Relaxed structures from a DFT study of a free-standing (0001) film of 8 cation layers cut from α (corundum, R-3c) Al2O3; indexed on a 4.8 × 4.8 × 13.0 Å cell, with 1 × (O replaced by 2 F) on each face per 20 Å² cell

They can include metastable forms, forms that only their symmetry keeps from distorting, and reference structures, such as a clean host or a free molecule. Many lattices were held, and may come from another functional. Learned potentials proposed many of the starting structures, and made any amorphous part.

A film (16 Al, 4 F and 22 O atoms), relaxed in r2SCAN+rVV10:
42
Lattice="4.7496 0 0 2.3748 4.1133 0 0 0 33.8" pbc="T T F"
F 4.702 0.112 7.019
Al 2.499 3.997 8.621
F 4.007 1.371 9.343
O 1.693 0.044 9.376
O 1.661 2.673 9.403
Al 4.828 2.812 10.25
Al 2.314 1.376 10.555
O 5.475 1.485 11.5
O 3.306 2.71 11.485
O 5.485 4.053 11.505
Al 2.381 4.101 12.333
Al 4.74 2.727 12.835
O 4.025 1.25 13.672
O 1.645 2.845 13.654
O 3.825 4.102 13.656
Al 2.372 1.362 14.495
Al 7.119 4.105 14.98
O 3.096 0.1 15.819
O 0.917 1.362 15.819
O 3.097 2.623 15.82
Al 4.744 2.733 16.661
Al 2.369 1.362 17.138
O 4.017 1.471 17.979
O 6.196 2.732 17.98
O 4.017 3.994 17.98
Al 2.369 4.102 18.819
Al 4.741 2.732 19.304
O 5.468 1.249 20.146
O 3.088 2.844 20.127
O 5.663 4.105 20.143
Al 2.373 1.366 20.965
Al 7.107 4.106 21.466
O 1.628 0.041 22.294
O 3.807 1.384 22.314
O 1.638 2.609 22.299
Al 4.799 2.717 23.245
Al 2.285 1.281 23.549
O 5.451 1.42 24.396
O 5.42 4.049 24.423
F 3.105 2.722 24.457
Al 4.614 0.095 25.178
F 2.412 3.983 26.781
